Relaxed point defects in SnS2 (Fd-3m)

Each is one defect in a periodic cell, named by the atoms that it adds and removes. Nearby atoms may have rearranged, and its site needn't be the most stable one. Unless it was free, the lattice is the bulk crystal's, which may come from another functional.

One interstitial O atom (OS32Sn16, charge +3, atomic moments summing to 0.7 μB), loosely relaxed in r2SCAN:
49
Lattice="0 10.4399 0 -10.4399 0 0 0 0 10.4399" pbc="T T T"
Sn -10.167 0.041 0.018
S -7.69 0.088 0.016
S -2.576 5.214 0.034
Sn -5.18 5.278 0.009
S -5.127 7.814 0.048
S -10.393 2.559 0.057
Sn -2.543 7.706 0.064
O -2.83 10.028 0.307
S -4.283 0.056 0.512
S -4.892 10.416 2.447
S -10.377 0.037 2.554
Sn -7.852 0.049 2.576
S -7.779 2.587 2.557
S -2.516 2.643 2.647
S -10.406 5.213 2.644
S -5.15 5.213 2.611
Sn -2.546 5.198 2.633
Sn -5.134 7.715 2.637
S -2.575 7.769 2.605
S -7.687 7.953 2.635
Sn -10.38 2.656 2.651
S -7.658 0.048 5.116
S -2.595 0.042 5.181
S -10.415 2.658 5.218
Sn -2.535 2.672 5.213
S -2.536 5.219 5.217
Sn -10.393 5.262 5.226
S -7.811 5.311 5.241
Sn -7.806 7.869 5.234
S -5.191 7.956 5.181
S -5.115 2.562 5.259
S -10.364 7.87 5.253
Sn -5.155 0.032 5.47
Sn -2.513 0.038 7.641
S -2.595 2.556 7.837
Sn -5.172 2.708 7.845
S -10.355 5.29 7.807
Sn -7.773 5.293 7.816
Sn -10.357 7.844 7.818
S -7.796 7.894 7.799
S -5.089 0.048 7.941
S -0.016 0.043 7.942
S -7.739 2.694 7.874
S -5.184 5.248 7.864
S -2.527 7.973 7.958
Sn -7.806 2.731 10.429
S -5.222 2.755 10.425
S -7.772 5.276 10.396
S -0.02 7.969 10.438

One interstitial Ag atom (AgS32Sn16, charge +1), loosely relaxed in r2SCAN:
49
Lattice="0 10.4399 0 -10.4399 0 0 0 0 10.4399" pbc="T T T"
S -7.845 0.038 0.017
S -10.401 2.595 0.018
S -7.926 2.515 2.519
S -5.097 5.342 2.482
S -10.414 0.028 2.564
S -5.25 0.011 2.649
Sn -0.062 2.601 2.59
S -2.609 2.672 2.634
S -10.427 5.191 2.648
Sn -2.527 5.261 2.572
S -7.766 7.833 2.636
S -2.602 7.837 2.556
Sn -5.177 7.912 2.57
Sn -7.84 10.38 2.589
Ag -6.486 3.954 3.883
S -7.781 0.006 5.174
S -2.622 0.041 5.242
Sn -2.539 2.612 5.218
S -10.431 2.658 5.175
S -2.608 5.196 5.161
Sn -0.064 5.243 5.237
S -10.403 7.817 5.241
S -5.247 7.834 5.159
Sn -7.831 7.898 5.22
Sn -5.195 10.378 5.238
S -5.117 2.515 5.311
S -7.927 5.322 5.31
S -5.179 0.022 7.81
Sn -2.593 0.01 7.825
S -2.617 2.592 7.788
S -7.775 2.666 7.837
S -5.256 5.185 7.813
S -10.419 5.261 7.808
Sn -10.428 7.847 7.823
S -7.847 7.824 7.791
S -2.56 7.878 7.848
S -0.019 10.42 7.845
Sn -5.189 2.594 7.885
Sn -7.847 5.252 7.885
Sn -10.426 0.014 10.419
Sn -7.831 2.609 10.383
S -5.248 2.666 10.428
S -7.774 5.191 10.427
Sn -5.187 5.253 10.353
S -2.614 5.277 10.437
S -5.164 7.827 10.435
Sn -2.584 7.857 10.418
S -0.014 7.884 10.396
S -2.556 10.427 10.397

One interstitial Ag atom (AgS32Sn16, charge +3), relaxed in r2SCAN:
49
Lattice="0 10.4399 0 -10.4399 0 0 0 0 10.4399" pbc="T T T"
S -7.708 0.046 0.042
Sn -7.773 2.666 0.016
Sn -5.253 5.246 0.034
S -5.193 2.734 0.126
Ag -2.629 0.11 2.363
S -2.723 7.944 2.412
S -5.271 0.008 2.521
S -0.018 0.097 2.45
Sn -7.874 0.015 2.622
S -7.856 2.587 2.581
Sn -10.405 2.709 2.567
S -2.551 2.683 2.601
S -5.148 5.289 2.63
Sn -2.57 5.312 2.559
S -0.012 5.265 2.588
Sn -5.284 7.806 2.569
S -7.828 7.895 2.653
Sn -5.235 0.022 4.972
S -2.642 0.08 5.104
S -0.012 2.667 5.134
S -2.558 5.256 5.131
Sn -2.578 2.716 5.19
Sn -10.392 5.245 5.191
S -7.81 5.26 5.223
S -10.37 7.818 5.248
Sn -7.808 7.831 5.244
S -5.207 7.965 5.201
S -7.775 10.432 5.2
S -5.167 2.476 5.426
Sn -2.339 0 7.575
S -2.497 2.544 7.749
S -2.508 7.9 7.717
S -10.35 5.211 7.773
Sn -7.761 5.168 7.792
Sn -10.358 7.761 7.817
S -7.804 7.773 7.805
S -10.308 10.42 7.78
S -7.633 2.554 7.918
S -5.176 5.175 7.887
Sn -5.059 2.642 8.024
S -4.774 10.427 8.562
S -3.232 0.037 10.048
Sn -10.14 0.06 10.316
Sn -2.773 7.825 10.256
S -10.391 2.561 10.403
S -7.821 5.196 10.382
S -2.639 5.304 10.439
S -5.32 7.758 10.427
S -0.183 8.034 10.389

One interstitial Ag atom (AgS32Sn16, charge -1), relaxed in r2SCAN:
49
Lattice="0 10.4399 0 -10.4399 0 0 0 0 10.4399" pbc="T T T"
Sn -7.854 2.537 0.02
S -5.278 2.57 0.009
S -7.837 5.113 0
Sn -5.257 5.137 0.021
S -0.075 7.812 0.015
S -7.879 10.4 0.047
S -2.671 5.173 0.053
S -7.822 2.505 2.595
Sn -0.031 2.529 2.636
S -5.226 5.113 2.593
Sn -2.691 5.082 2.639
Sn -5.248 7.749 2.634
S -2.645 7.682 2.584
Ag -0.028 7.749 2.634
S -10.406 10.362 2.572
Sn -7.805 10.413 2.632
S -2.68 2.55 2.67
S -0.09 5.135 2.695
S -7.849 7.814 2.682
S -5.269 10.385 2.679
Sn -2.638 2.529 5.245
S -2.62 5.106 5.224
S -7.829 10.328 5.217
S -5.214 2.489 5.267
S -0.064 2.552 5.285
Sn -0.034 5.084 5.295
S -7.887 5.173 5.276
S -10.42 7.683 5.253
Sn -7.807 7.751 5.294
S -5.262 7.795 5.272
Sn -5.245 10.363 5.252
S -2.663 10.394 5.27
S -2.659 2.489 7.82
S -10.429 5.118 7.832
S -7.833 7.704 7.84
S -5.215 10.38 7.821
Sn -5.251 2.53 7.858
S -7.843 2.569 7.884
Sn -7.856 5.136 7.861
S -5.286 5.12 7.891
Sn -0.029 7.75 7.855
S -2.664 7.795 7.864
Sn -2.646 10.363 7.851
S -0.072 10.382 7.873
S -10.429 2.502 10.427
S -5.231 7.704 10.434
Sn -2.686 7.751 10.41
S -2.612 10.328 10.434
Sn -0.026 10.41 10.411

One interstitial Ag atom (AgS32Sn16, atomic moments summing to 0.6 μB), loosely relaxed in r2SCAN:
49
Lattice="0 10.4399 0 -10.4399 0 0 0 0 10.4399" pbc="T T T"
S -10.432 2.513 0.025
Sn -7.852 2.546 0.017
S -5.279 2.564 0.007
S -7.837 5.122 0.002
Sn -5.258 5.134 0.015
S -5.23 7.713 0.031
S -2.676 5.172 0.057
S -7.884 10.407 0.051
S -7.859 2.514 2.597
Sn -0.031 2.527 2.636
S -5.236 5.146 2.596
Sn -2.691 5.086 2.638
S -2.663 7.689 2.586
Ag -0.028 7.746 2.634
Sn -5.248 7.751 2.637
S -10.406 10.38 2.572
Sn -7.803 10.41 2.631
S -2.64 2.543 2.667
S -0.089 5.113 2.693
S -7.832 7.808 2.679
S -5.258 10.355 2.671
Sn -2.641 2.52 5.248
S -0.06 2.543 5.246
S -2.613 5.097 5.218
S -5.264 7.783 5.241
S -7.827 10.328 5.211
S -5.214 2.491 5.275
Sn -0.033 5.087 5.296
S -7.891 5.173 5.283
S -10.42 7.688 5.268
Sn -7.813 7.751 5.286
Sn -5.246 10.362 5.253
S -2.667 10.385 5.273
S -2.669 2.492 7.819
S -10.431 5.149 7.841
S -7.868 7.713 7.837
S -5.217 10.386 7.822
Sn -5.256 2.535 7.861
S -7.842 2.564 7.884
Sn -7.85 5.134 7.865
S -5.279 5.123 7.884
S -2.632 7.784 7.869
Sn -0.031 7.751 7.853
Sn -2.647 10.363 7.85
S -0.064 10.353 7.864
Sn -2.68 7.75 10.419
S -0.074 7.808 10.438
S -2.606 10.326 10.43
Sn -0.025 10.409 10.409

One interstitial Ag atom (AgS32Sn16, charge +2, atomic moments summing to 0.6 μB), loosely relaxed in r2SCAN:
49
Lattice="0 10.4399 0 -10.4399 0 0 0 0 10.4399" pbc="T T T"
S -7.707 0.044 0.005
Sn -7.784 2.66 0.027
Sn -5.262 5.245 0.033
S -5.202 2.73 0.133
Ag -2.641 0.121 2.359
S -0.046 0.089 2.445
S -2.713 7.959 2.406
S -5.266 0.011 2.533
Sn -7.878 0.032 2.63
S -7.861 2.642 2.586
Sn -10.402 2.701 2.558
S -2.555 2.698 2.593
S -10.423 5.246 2.599
S -5.192 5.295 2.616
Sn -2.576 5.325 2.562
Sn -5.279 7.804 2.568
S -7.81 7.87 2.653
Sn -5.241 0.013 4.986
S -2.65 0.084 5.086
S -0.011 2.653 5.13
Sn -2.577 2.728 5.193
Sn -10.395 5.235 5.192
S -7.813 5.253 5.221
S -2.546 5.26 5.179
S -10.364 7.814 5.24
Sn -7.798 7.829 5.237
S -5.195 7.953 5.202
S -7.763 10.42 5.262
S -5.166 2.476 5.431
Sn -2.328 0.015 7.57
S -2.499 7.891 7.712
S -2.493 2.579 7.752
S -10.348 5.209 7.774
Sn -7.756 5.165 7.792
Sn -10.354 7.76 7.809
S -7.8 7.773 7.802
S -10.284 10.417 7.788
S -7.631 2.548 7.925
S -5.17 5.171 7.883
Sn -5.052 2.637 8.03
S -4.784 10.426 8.562
S -3.237 0.04 10.045
Sn -2.772 7.818 10.249
Sn -10.131 0.052 10.32
S -10.406 2.554 10.389
S -7.831 5.195 10.383
S -2.661 5.303 10.4
S -5.322 7.762 10.423
S -0.179 8.026 10.386

One interstitial B atom (BS32Sn16, charge +3), loosely relaxed in r2SCAN:
49
Lattice="0 10.4399 0 -10.4399 0 0 0 0 10.4399" pbc="T T T"
Sn -10.436 0.005 0.007
S -7.828 0.107 0.103
S -10.332 2.613 0.105
S -2.709 5.226 0.105
S -5.215 7.731 0.102
S -10.341 0.102 2.618
S -2.597 2.636 2.632
Sn -0.031 2.644 2.646
Sn -2.582 5.184 2.648
S -0.019 5.195 2.638
S -2.71 7.727 2.607
S -7.801 7.845 2.638
Sn -5.253 7.855 2.645
Sn -7.799 10.41 2.643
S -5.249 10.417 2.639
S -7.682 2.759 2.754
S -5.369 5.07 2.762
B -6.524 3.914 3.916
S -5.36 2.758 5.073
S -7.684 5.078 5.073
S -2.713 0.113 5.222
S -0.009 2.638 5.194
Sn -2.575 2.653 5.179
S -2.598 5.2 5.196
Sn -0.033 5.186 5.188
S -10.333 7.727 5.222
S -5.246 7.844 5.192
Sn -7.792 7.859 5.184
S -7.801 10.425 5.19
Sn -5.254 10.41 5.189
S -5.226 0.099 7.731
S -2.711 2.61 7.719
S -10.342 5.214 7.73
S -7.829 7.73 7.724
Sn -2.614 0.002 7.83
S -7.799 2.643 7.846
Sn -10.437 7.825 7.829
Sn -5.252 2.641 7.86
Sn -7.8 5.189 7.858
S -5.25 5.191 7.852
S -2.582 7.856 7.855
S -0.026 10.414 7.859
Sn -7.792 2.648 10.412
S -5.246 2.641 10.425
S -7.799 5.194 10.423
Sn -5.252 5.188 10.413
Sn -2.606 7.834 10.438
S -0.023 7.859 10.415
S -2.581 10.418 10.416

One interstitial B atom (BS32Sn16, charge +1), loosely relaxed in r2SCAN:
49
Lattice="0 10.4399 0 -10.4399 0 0 0 0 10.4399" pbc="T T T"
Sn -7.461 2.596 0.011
S -2.675 0.116 0.099
S -5.16 7.849 0.072
Sn -2.577 7.878 0.092
S -0.595 2.427 0.183
B -1.715 1.314 1.294
S -0.439 0.249 2.358
S -2.675 2.508 2.493
S -7.735 2.691 2.515
S -5.145 5.216 2.518
Sn -2.591 5.218 2.516
S -0.009 5.233 2.621
S -2.628 7.787 2.617
Sn -10.179 2.763 2.653
S -7.766 7.671 2.702
Sn -5.239 7.781 2.667
Sn -7.879 10.345 2.704
S -5.289 10.345 2.703
S -2.6 5.065 5.087
S -5.16 2.536 5.202
Sn -2.577 2.515 5.17
S -10.429 2.638 5.158
Sn -0.023 5.233 5.245
S -5.213 7.804 5.243
S -7.893 5.205 5.292
S -10.414 7.787 5.263
Sn -7.792 7.786 5.261
Sn -5.237 10.381 5.266
S -2.627 10.43 5.261
S -7.764 10.344 5.378
Sn -5.176 2.671 7.743
S -2.594 2.651 7.716
S -5.142 0.092 7.831
Sn -2.587 0.089 7.829
S -5.26 5.229 7.821
S -0.03 5.244 7.805
S -7.894 7.754 7.842
Sn -0.024 7.804 7.817
S -0.006 10.427 7.815
S -7.797 2.626 7.927
Sn -7.867 5.194 7.852
S -2.601 7.96 7.982
S -5.025 2.704 10.346
Sn -10.177 10.394 10.285
S -7.734 0.092 10.359
S -7.796 5.121 10.42
Sn -5.175 5.308 10.38
S -2.593 5.333 10.394
S -10.429 7.889 10.412

One interstitial B atom (BS32Sn16, charge -1), loosely relaxed in r2SCAN:
49
Lattice="0 10.4399 0 -10.4399 0 0 0 0 10.4399" pbc="T T T"
S -2.618 0.09 0.15
Sn -2.579 7.817 0.077
S -5.135 7.857 0.06
S -0.432 2.365 0.247
B -1.624 1.257 1.354
S -0.369 0.183 2.428
S -2.623 2.458 2.518
S -5.169 5.23 2.547
Sn -2.593 5.183 2.526
Sn -7.774 0 2.606
Sn -5.216 7.794 2.64
S -2.615 7.752 2.628
S -7.716 2.68 2.724
S -10.437 5.25 2.657
S -7.765 7.759 2.661
S -5.197 10.362 2.686
Sn -10.14 2.756 2.764
S -2.609 5.103 5.118
S -5.133 2.547 5.191
Sn -2.577 2.535 5.227
S -7.897 5.274 5.242
Sn -0.03 5.266 5.242
Sn -7.824 7.839 5.211
S -5.23 7.834 5.216
S -0.019 7.814 5.228
S -0.007 2.67 5.259
S -7.761 10.389 5.286
Sn -5.214 10.409 5.254
S -2.613 10.427 5.292
S -7.768 2.685 7.695
S -5.175 0.058 7.816
Sn -5.237 2.656 7.781
S -2.635 2.656 7.785
Sn -7.827 5.228 7.821
S -5.231 5.23 7.813
S -0.023 5.255 7.789
S -7.89 7.807 7.774
Sn -0.023 7.802 7.778
S -0.005 10.386 7.803
Sn -2.599 0.086 7.862
S -2.601 7.933 7.946
S -5.233 2.697 10.35
Sn -10.144 10.285 10.294
Sn -7.826 2.629 10.421
Sn -5.243 5.266 10.389
S -2.639 5.259 10.397
S -7.775 5.356 10.364
S -0.008 7.789 10.375
S -7.718 10.328 10.368

One interstitial B atom (BS32Sn16, atomic moments summing to 0.6 μB), relaxed in r2SCAN:
49
Lattice="0 10.4399 0 -10.4399 0 0 0 0 10.4399" pbc="T T T"
Sn -7.672 2.605 0.002
S -2.633 0.117 0.114
Sn -2.589 7.85 0.084
S -5.161 7.855 0.067
S -0.463 2.406 0.201
B -1.642 1.304 1.302
S -0.395 0.224 2.383
S -2.632 2.494 2.489
S -5.157 5.221 2.543
Sn -2.592 5.203 2.512
S -7.721 2.692 2.617
S -0.008 5.247 2.648
S -2.617 7.773 2.621
Sn -10.154 2.765 2.718
S -7.759 7.709 2.686
Sn -5.224 7.787 2.654
Sn -7.826 10.39 2.661
S -5.238 10.352 2.695
S -2.602 5.085 5.095
S -5.156 2.538 5.198
Sn -2.585 2.527 5.196
S -0.005 2.664 5.218
S -10.436 7.809 5.24
Sn -7.805 7.807 5.241
S -5.22 7.814 5.23
S -7.889 5.233 5.271
Sn -0.024 5.258 5.252
S -7.762 10.363 5.341
Sn -5.227 10.391 5.26
S -2.619 10.431 5.277
S -5.153 0.068 7.824
Sn -2.588 0.093 7.847
S -7.791 2.651 7.815
Sn -5.213 2.655 7.765
S -2.619 2.657 7.751
Sn -7.864 5.208 7.839
S -5.261 5.222 7.829
S -0.045 5.242 7.804
S -7.889 7.776 7.815
Sn -0.023 7.794 7.79
S -0.004 10.398 7.802
S -2.601 7.951 7.964
Sn -10.152 10.329 10.283
S -5.164 2.697 10.354
S -7.787 5.234 10.395
Sn -5.209 5.286 10.396
S -2.615 5.295 10.388
S -0.008 7.829 10.384
S -7.72 10.43 10.359

One interstitial B atom (BS32Sn16, charge +2, atomic moments summing to 0.6 μB), loosely relaxed in r2SCAN:
49
Lattice="0 10.4399 0 -10.4399 0 0 0 0 10.4399" pbc="T T T"
S -2.675 0.099 0.108
S -5.165 7.853 0.077
Sn -2.584 7.872 0.107
S -0.585 2.408 0.203
B -1.718 1.294 1.314
S -0.48 0.221 2.386
S -2.677 2.5 2.509
S -7.739 2.62 2.514
S -5.16 5.208 2.519
Sn -2.594 5.214 2.518
S -0.01 5.202 2.623
S -2.617 7.769 2.632
Sn -10.199 2.729 2.665
S -7.79 7.791 2.659
Sn -5.218 7.764 2.659
Sn -7.691 10.385 2.662
S -5.191 10.355 2.694
S -2.604 5.048 5.068
S -5.167 2.533 5.194
Sn -2.586 2.501 5.177
S -0.001 2.627 5.155
Sn -0.027 5.235 5.248
Sn -7.836 7.809 5.237
S -5.253 7.82 5.228
S -7.897 5.231 5.275
S -10.434 7.797 5.252
S -7.788 10.388 5.256
Sn -5.216 10.39 5.285
S -2.615 10.416 5.278
S -2.59 2.634 7.726
Sn -5.173 2.669 7.736
S -5.159 0.089 7.841
Sn -2.593 0.09 7.833
Sn -7.863 5.205 7.842
S -5.264 5.227 7.82
S -0.019 5.236 7.81
S -7.899 7.773 7.815
Sn -0.028 7.799 7.814
S -0.009 10.424 7.846
S -7.797 2.625 7.92
S -2.605 7.98 8
S -5.031 2.704 10.343
Sn -10.199 10.384 10.319
S -7.739 0.094 10.428
Sn -7.467 2.621 10.427
S -7.799 5.129 10.423
Sn -5.175 5.311 10.379
S -2.592 5.323 10.413
S 0.001 7.893 10.421

One interstitial Cl atom (ClS32Sn16, charge -1), loosely relaxed in r2SCAN:
49
Lattice="0 10.4399 0 -10.4399 0 0 0 0 10.4399" pbc="T T T"
S -10.282 2.572 0.034
Sn -7.829 2.611 -0.001
Cl -2.608 2.611 -0.001
Sn -5.256 5.262 0.002
S -2.639 5.379 0.033
S -5.235 7.819 0.04
S -7.846 10.421 0.042
S -10.4 0.036 2.576
Sn -7.818 0.002 2.607
S -7.843 2.566 2.628
S -0.029 5.196 2.64
S -5.189 5.254 2.581
Sn -2.609 5.259 2.649
Sn -5.214 7.836 2.604
S -2.649 7.816 2.626
S -5.243 10.41 2.641
Sn -10.4 2.616 2.65
S -7.795 7.86 2.653
S -2.579 2.639 2.764
Sn -5.216 0.006 5.216
S -10.415 2.649 5.205
S -5.242 2.57 5.231
Sn -2.608 2.61 5.22
S -2.563 5.244 5.204
Sn 0 5.213 5.223
S -7.858 5.264 5.25
Sn -7.829 7.83 5.219
S -5.262 7.864 5.186
S -7.798 10.396 5.188
S -2.652 10.416 5.235
S -10.396 7.794 5.253
S -2.637 2.578 7.675
S -5.187 0.024 7.799
Sn -5.256 2.605 7.785
S -7.812 2.652 7.812
Sn -7.839 5.217 7.831
S -10.413 5.252 7.797
S -7.861 7.799 7.787
S -2.568 7.842 7.81
Sn -0.003 7.825 7.835
Sn -2.607 10.399 7.79
S -5.256 5.184 7.863
S -0.026 10.408 7.857
S -5.375 2.646 10.401
S -7.812 5.24 10.395
S -10.418 7.839 10.399
Sn -2.606 7.831 10.438
S -2.579 10.284 10.406
Sn -10.402 10.396 10.437

One interstitial Cl atom (ClS32Sn16, charge +1), loosely relaxed in r2SCAN:
49
Lattice="0 10.4399 0 -10.4399 0 0 0 0 10.4399" pbc="T T T"
S -7.869 0.075 0.009
Cl -7.904 2.668 2.44
S -5.287 5.246 2.382
Sn -0.164 2.654 2.499
Sn -2.727 5.168 2.546
Sn -5.304 7.787 2.499
Sn -7.827 10.324 2.549
S -10.367 0.108 2.553
S -2.663 2.585 2.631
S -0.139 5.194 2.555
S -2.733 7.745 2.568
S -7.897 7.831 2.57
S -5.286 10.376 2.613
S -6.28 3.717 4.853
S -7.777 0.023 5.108
S -10.378 2.687 5.067
S -2.676 5.124 5.145
S -8.06 5.411 5.139
S -5.355 7.731 5.108
Sn -0.161 5.327 5.154
Sn -7.972 7.935 5.184
S -0.107 7.902 5.234
Sn -5.156 10.203 5.222
S -2.567 10.376 5.246
Sn -2.418 2.53 5.258
S -4.975 2.339 5.397
S -7.764 2.618 7.694
Sn -7.867 5.216 7.713
S -0.016 5.24 7.729
S -5.284 5.106 7.751
S -7.905 7.804 7.755
Sn -0.032 7.801 7.837
S -5.149 10.334 7.813
Sn -2.589 10.357 7.83
S -0.019 10.374 7.847
Sn -5.135 2.485 7.949
S -2.543 2.481 7.857
S -2.593 7.802 7.865
Sn -7.888 2.621 10.18
S -7.854 5.167 10.28
Sn -5.247 5.265 10.288
S -10.43 2.586 10.396
S -5.325 2.621 10.432
S -2.671 5.221 10.417
S -5.222 7.834 10.383
Sn -2.635 7.799 10.437
S -0.053 7.847 10.417
S -2.588 10.373 10.41
Sn -0.028 10.413 10.4

One interstitial Cl atom (ClS32Sn16, charge +3), loosely relaxed in r2SCAN:
49
Lattice="0 10.4399 0 -10.4399 0 0 0 0 10.4399" pbc="T T T"
S -8.058 0.11 0.023
S -0.144 2.635 0.023
S -2.783 5.222 0.098
Sn -5.318 5.302 0.101
S -5.55 2.353 0.333
S -5.76 1.482 2.214
Sn -8.098 10.411 2.524
S -0.113 0.169 2.596
Sn -0.265 2.752 2.594
Cl -8.165 2.944 2.6
S -5.304 5.285 2.636
S -0.151 5.289 2.618
Sn -5.26 7.806 2.556
S -2.695 7.84 2.554
S -7.808 7.951 2.584
S -4.492 10.36 2.558
S -2.735 2.727 2.698
Sn -2.698 5.301 2.685
S -7.673 0.12 4.987
S -5.188 2.616 5.134
S -5.263 7.922 5.129
Sn -5.107 0.001 5.238
S -0.063 2.735 5.158
S -7.867 5.344 5.23
S -2.614 5.278 5.247
Sn -0.026 5.323 5.207
S -10.403 7.906 5.23
Sn -7.851 7.909 5.226
S -2.591 0.111 5.315
Sn -2.596 2.72 5.297
Sn -5.302 2.584 7.573
Sn -2.642 0.02 7.844
S -5.282 0.067 7.769
S -7.851 2.665 7.771
S -10.434 5.314 7.785
Sn -7.882 5.316 7.79
S -7.88 7.89 7.79
S -2.627 7.882 7.835
Sn -0.042 7.891 7.819
S -0.078 0.034 7.872
S -2.768 2.609 7.865
S -5.289 5.074 7.99
Sn -8.101 2.66 10.243
Sn -0.188 0.018 10.415
S -7.871 5.169 10.397
S -5.272 7.819 10.436
Sn -2.672 7.805 10.389
S -0.112 7.897 10.408
S -2.711 10.416 10.377

One interstitial Cl atom (ClS32Sn16, atomic moments summing to 0.7 μB), relaxed in r2SCAN:
49
Lattice="0 10.4399 0 -10.4399 0 0 0 0 10.4399" pbc="T T T"
S -10.266 2.58 0.019
Sn -7.829 2.608 0
Sn -5.268 5.269 0
S -2.64 5.394 0.019
S -5.228 7.823 0.037
Sn -10.387 10.392 0.002
S -7.834 10.428 0.035
Sn -7.822 0.004 2.6
S -10.406 0.058 2.575
Sn -10.371 2.633 2.615
S -7.835 2.58 2.628
S -2.546 2.672 2.632
S -0.007 5.21 2.647
S -5.16 5.253 2.573
Sn -2.584 5.286 2.616
Sn -5.214 7.837 2.602
S -2.638 7.822 2.625
S -7.793 7.865 2.658
S -5.244 10.415 2.651
S -2.638 0.04 5.248
S -5.178 2.579 5.247
Sn -2.607 2.611 5.217
S -0.037 2.643 5.191
Sn -10.427 5.231 5.226
S -2.575 5.181 5.192
Sn -7.831 7.827 5.222
S -5.255 7.861 5.182
S -7.796 10.403 5.18
Sn -5.226 10.432 5.216
S -7.857 5.251 5.253
S -10.407 7.801 5.253
S -5.208 0.009 7.795
S -2.671 2.546 7.803
S -7.822 2.645 7.813
Sn -5.287 2.586 7.823
S -10.418 5.24 7.791
Sn -7.84 5.22 7.833
S -7.861 7.799 7.786
S -2.575 7.835 7.811
Sn 0.001 7.818 7.833
Sn -2.631 10.37 7.824
S -5.255 5.162 7.866
S -0.055 10.403 7.868
S -5.391 2.641 10.42
Cl -2.608 2.611 10.435
S -7.822 5.228 10.397
S -10.427 7.839 10.397
Sn -2.608 7.832 10.438
S -2.575 10.269 10.421

One interstitial Cl atom (ClS32Sn16, charge +2, atomic moments summing to 0.7 μB), loosely relaxed in r2SCAN:
49
Lattice="0 10.4399 0 -10.4399 0 0 0 0 10.4399" pbc="T T T"
S -8.001 0.186 0.011
S -0.104 2.652 0.033
S -2.754 5.254 0.027
S -2.656 10.435 0.018
S -5.237 7.846 0.053
S -5.768 1.216 2.353
Cl -8.076 2.935 2.542
S -0.022 0.161 2.602
Sn -0.233 2.724 2.594
S -5.307 5.227 2.555
Sn -2.722 5.217 2.609
S -0.16 5.25 2.595
Sn -5.238 7.725 2.616
S -2.666 7.757 2.593
S -7.784 7.962 2.578
Sn -7.997 10.424 2.555
S -2.73 2.656 2.665
S -4.447 10.237 2.709
S -7.734 0.048 5.096
S -0.077 2.718 5.144
S -5.222 2.525 5.242
S -2.67 5.23 5.187
S -7.94 5.348 5.181
Sn -0.091 5.31 5.189
Sn -7.899 7.898 5.213
S -5.304 7.855 5.201
S -0.017 7.894 5.216
Sn -2.641 2.669 5.278
S -2.643 0.067 5.376
Sn -5.184 10.381 5.436
S -7.91 2.732 7.707
Sn -7.907 5.337 7.747
S -2.74 2.643 7.84
Sn -5.313 2.675 7.772
S -5.334 5.248 7.817
S -0.036 5.331 7.757
S -7.923 7.91 7.766
Sn -0.069 7.905 7.809
S -5.27 0.075 7.909
Sn -2.657 0.064 7.916
S -0.098 0.053 7.866
S -2.64 7.919 7.878
Sn -8.03 2.739 10.193
S -5.456 2.702 10.34
S -7.906 5.264 10.336
Sn -0.11 0.048 10.407
Sn -5.318 5.293 10.391
Sn -2.645 7.824 10.436
S -0.079 7.925 10.406

One interstitial Fe atom (FeS32Sn16, charge +2, atomic moments summing to 3.8 μB), relaxed in r2SCAN:
49
Lattice="0 10.4399 0 -10.4399 0 0 0 0 10.4399" pbc="T T T"
S -7.863 0.078 0.038
Sn -7.842 2.621 0.011
Fe -2.622 2.612 0.009
S -0.093 2.579 0.043
Sn -5.259 5.266 0.022
S -5.161 7.829 0.028
Sn -2.616 7.836 0.008
Sn -10.424 10.418 0.001
S -2.665 5.155 0.066
S -2.594 2.672 2.544
S -10.424 0.062 2.579
Sn -10.434 2.629 2.644
S -7.873 2.601 2.551
S -5.202 5.285 2.595
S -2.646 7.829 2.553
S -7.819 7.87 2.649
Sn -5.248 7.864 2.63
Sn -7.834 10.439 2.641
S -5.253 10.439 2.649
S -0.044 5.193 2.651
Sn -2.624 5.267 2.659
Sn -5.25 0.007 5.226
S -2.646 0.077 5.245
Sn -2.62 2.621 5.231
S -0.08 2.636 5.205
Sn -10.432 5.238 5.236
S -2.597 5.165 5.219
Sn -7.839 7.843 5.23
S -5.258 7.877 5.2
S -7.819 10.427 5.208
S -5.16 2.608 5.259
S -7.863 5.26 5.255
S -10.419 7.806 5.264
S -5.196 0.052 7.812
Sn -5.247 2.616 7.82
Sn -7.845 5.246 7.824
S -10.425 5.251 7.813
Sn -10.435 7.825 7.833
S -7.865 7.814 7.812
Sn -2.615 10.413 7.806
S -7.808 2.644 7.91
S -2.649 2.57 7.924
S -5.256 5.183 7.884
S -2.598 7.852 7.904
S -0.037 10.402 7.868
S -2.577 0.096 10.397
S -5.15 2.666 10.422
S -7.819 5.165 10.427
S -0.073 7.856 10.434

One interstitial Fe atom (FeS32Sn16, charge +4, atomic moments summing to 3.8 μB), relaxed in r2SCAN:
49
Lattice="0 10.4399 0 -10.4399 0 0 0 0 10.4399" pbc="T T T"
S -7.851 0.056 0.046
S -10.387 2.588 0.046
S -5.275 2.628 0.002
S -7.814 5.168 0.004
S -2.687 5.228 0.054
S -5.21 7.753 0.051
S -10.393 0.044 2.584
S -7.847 2.597 2.582
S -2.633 2.63 2.641
Sn -0.086 2.596 2.604
S -5.23 5.208 2.596
Sn -2.541 5.197 2.614
S -0.003 5.172 2.632
S -7.809 7.81 2.636
S -2.683 7.755 2.573
Sn -5.241 7.902 2.609
Sn -7.841 10.358 2.605
S -5.263 10.438 2.628
Fe -6.538 3.906 3.906
S -2.677 0.054 5.22
S -5.216 2.598 5.216
Sn -2.541 2.603 5.208
S -0.004 2.636 5.171
S -7.845 5.223 5.215
S -2.635 5.168 5.18
Sn -0.085 5.203 5.208
S -10.385 7.762 5.219
S -5.27 7.81 5.176
Sn -7.837 7.902 5.203
S -7.805 10.438 5.173
Sn -5.237 10.358 5.206
S -5.216 0.045 7.758
S -7.803 2.636 7.811
S -2.677 2.586 7.755
S -10.394 5.222 7.76
S -5.266 5.173 7.811
S -7.852 7.761 7.751
Sn -0.006 7.821 7.812
Sn -2.618 10.432 7.811
S -0.038 10.402 7.846
Sn -5.236 2.597 7.894
Sn -7.842 5.203 7.895
S -2.592 7.847 7.852
Sn -7.841 2.604 10.348
Sn -5.248 5.195 10.349
Sn -2.619 7.817 10.422
S -0.048 7.849 10.398
S -2.591 10.39 10.398
Sn -0.004 10.434 10.426
